Relaxed structures: In0.5625Ga0.4375P/In0.5Ga0.5As on AlAs0.6875Sb0.3125(110)

Each layer is strained to the substrate's lattice, and an alloy is one quasirandom cell.

Bulk In0.5625Ga0.4375P, strained in its (110) plane (7 Ga, 9 In and 16 P atoms), relaxed in r2SCAN+rVV10:
32
Lattice="8.2321 0 0 0 11.642 0 0 0 7.9301" pbc="T T T"
P 2.167 4.38 0.888
P 6.156 10.109 0.888
In 4.146 0.024 0.958
In 8.185 0.045 0.951
P 6.064 4.27 0.992
Ga 4.153 5.74 0.957
In 8.197 5.752 0.95
P 2.057 10.231 0.995
P 8.115 1.589 2.973
In 2.107 2.912 2.988
Ga 6.116 2.912 2.994
P 4.122 7.061 2.975
P 0.009 7.265 2.983
In 2.122 8.688 3
In 6.124 8.677 2.996
P 4.227 1.444 3.067
Ga 4.153 0.045 4.997
In 8.198 0.042 4.994
P 6.077 4.296 4.957
Ga 4.154 5.746 4.988
In 8.199 5.749 4.991
P 2.174 10.325 4.959
P 2.159 4.406 5.056
P 6.061 10.203 5.062
P 4.119 1.556 6.853
P 0.004 1.701 6.935
Ga 2.115 2.949 6.92
Ga 6.124 2.928 6.921
P 4.225 7.175 6.937
P 8.121 7.381 6.921
In 2.109 8.692 6.919
Ga 6.12 8.693 6.919

Bulk In0.5Ga0.5As, strained in its (110) plane (16 As, 8 Ga and 8 In atoms), relaxed in r2SCAN+rVV10:
32
Lattice="8.2321 0 0 0 11.642 0 0 0 8.3397" pbc="T T T"
As 6.172 4.238 0.932
As 2.161 10.182 0.936
As 2.054 4.359 1.048
In 4.154 5.876 1.007
In 8.189 5.879 1.001
As 6.073 10.074 1.046
Ga 4.155 11.579 1.006
In 8.198 11.602 1.007
As 4.118 1.222 3.123
As 8.125 7.385 3.123
As 0.003 1.336 3.238
In 2.1 2.864 3.17
In 6.137 2.862 3.163
As 4.222 7.269 3.233
In 2.093 8.792 3.162
Ga 6.135 8.778 3.164
As 2.166 4.482 5.214
In 8.196 5.886 5.249
As 6.171 10.18 5.215
Ga 4.149 11.592 5.243
Ga 8.193 11.603 5.25
As 6.069 4.36 5.321
Ga 4.157 5.881 5.251
As 2.055 10.289 5.318
As 8.128 1.452 7.187
As 4.119 7.382 7.193
As 4.217 1.337 7.294
In 2.094 2.871 7.26
Ga 6.133 2.856 7.258
As 0.004 7.498 7.296
Ga 2.096 8.802 7.26
Ga 6.142 8.79 7.266

A superlattice of the two layers (32 As, 30 Ga, 34 In and 32 P atoms), relaxed in r2SCAN:
128
Lattice="8.2321 0 0 0 11.642 0 0 0 32.5396" pbc="T T T"
P 2.066 10.145 0.903
P 6.162 10.074 0.894
In 8.194 11.605 0.938
P 6.064 4.278 0.994
P 2.159 4.426 0.981
Ga 4.141 5.75 1.002
In 8.197 5.763 0.969
In 4.148 11.598 0.955
P 8.124 1.557 2.932
P 4.224 1.413 3.048
In 2.108 2.884 3.008
Ga 6.118 2.885 2.972
P 4.131 7.048 3.01
P 0.005 7.252 3.009
In 2.124 8.655 2.958
In 6.126 8.652 3.006
P 6.081 4.258 4.948
P 2.176 10.303 4.916
Ga 4.156 0.024 4.992
In 8.203 0.024 4.971
Ga 4.16 5.713 4.999
In 8.203 5.715 5
P 2.164 4.373 5.075
P 6.066 10.19 5.061
P 4.121 1.521 6.863
P 0.007 1.667 6.926
Ga 2.118 2.915 6.932
Ga 6.127 2.894 6.913
P 4.229 7.155 6.927
P 8.124 7.356 6.925
In 2.111 8.671 6.885
Ga 6.125 8.674 6.919
P 2.171 4.355 8.821
P 6.161 10.078 8.829
In 8.191 0.014 8.877
P 6.068 4.246 8.901
Ga 4.157 5.714 8.865
In 8.201 5.729 8.886
P 2.06 10.197 8.904
In 4.148 11.636 8.911
P 8.119 1.573 10.892
In 2.109 2.892 10.92
Ga 6.119 2.891 10.899
P 4.126 7.024 10.875
P 0.014 7.218 10.936
In 2.124 8.648 10.907
In 6.13 8.637 10.935
P 4.229 1.427 11.024
P 2.174 10.322 12.838
In 8.206 0.017 12.905
P 6.076 4.249 12.872
Ga 4.157 5.706 12.879
Ga 4.157 0.018 12.959
P 2.169 4.353 13.012
In 8.204 5.707 12.96
P 6.074 10.203 12.979
P 4.223 7.253 14.709
Ga 6.133 2.828 14.797
P 8.124 7.419 14.836
In 2.11 8.715 14.798
Ga 6.116 8.717 14.835
P 4.128 1.442 14.9
P 0.003 1.624 14.876
Ga 2.112 2.852 14.852
Ga 4.147 0.028 16.849
As 6.167 4.233 16.806
As 2.059 4.314 16.812
In 4.153 5.864 16.847
In 8.187 5.87 16.839
In 8.191 0.041 16.879
As 6.062 10.12 16.886
As 2.159 10.268 16.889
As 4.124 1.259 18.994
In 2.098 2.895 19.001
As 8.125 7.404 18.953
Ga 6.132 8.816 19.003
As 8.23 1.368 19.133
In 6.138 2.895 19.056
As 4.214 7.293 19.066
In 2.087 8.824 19.062
As 2.163 4.514 21.046
Ga 4.152 5.92 21.106
In 8.196 5.921 21.093
As 6.166 10.194 21.075
Ga 4.147 11.614 21.099
Ga 8.187 11.624 21.131
As 6.066 4.403 21.201
As 2.052 10.313 21.214
As 4.213 1.37 23.138
As 8.122 1.484 23.06
In 2.09 2.904 23.099
Ga 6.127 2.893 23.136
As 4.114 7.399 23.07
As 0.003 7.518 23.15
Ga 2.095 8.825 23.15
Ga 6.139 8.807 23.128
As 6.165 4.258 25.166
As 2.049 4.377 25.24
In 4.147 5.9 25.241
In 8.184 5.899 25.191
As 6.069 10.104 25.235
As 2.161 10.211 25.156
Ga 4.154 11.61 25.18
In 8.195 11.631 25.214
As 4.119 1.238 27.293
As 8.12 7.429 27.295
In 2.1 2.879 27.365
In 6.136 2.88 27.404
In 2.09 8.827 27.384
Ga 6.129 8.816 27.357
As 0.002 1.346 27.453
As 4.219 7.305 27.471
As 2.162 4.531 29.38
In 8.196 5.926 29.405
As 6.163 10.178 29.431
Ga 4.146 11.608 29.4
As 6.075 4.408 29.548
Ga 4.156 5.923 29.505
Ga 8.189 11.623 29.474
As 2.059 10.286 29.568
As 4.208 1.456 31.353
As 8.121 1.527 31.381
In 2.084 2.964 31.451
Ga 6.122 2.96 31.531
As 0.004 7.453 31.503
Ga 2.094 8.782 31.525
Ga 6.146 8.756 31.476
As 4.123 7.301 31.555
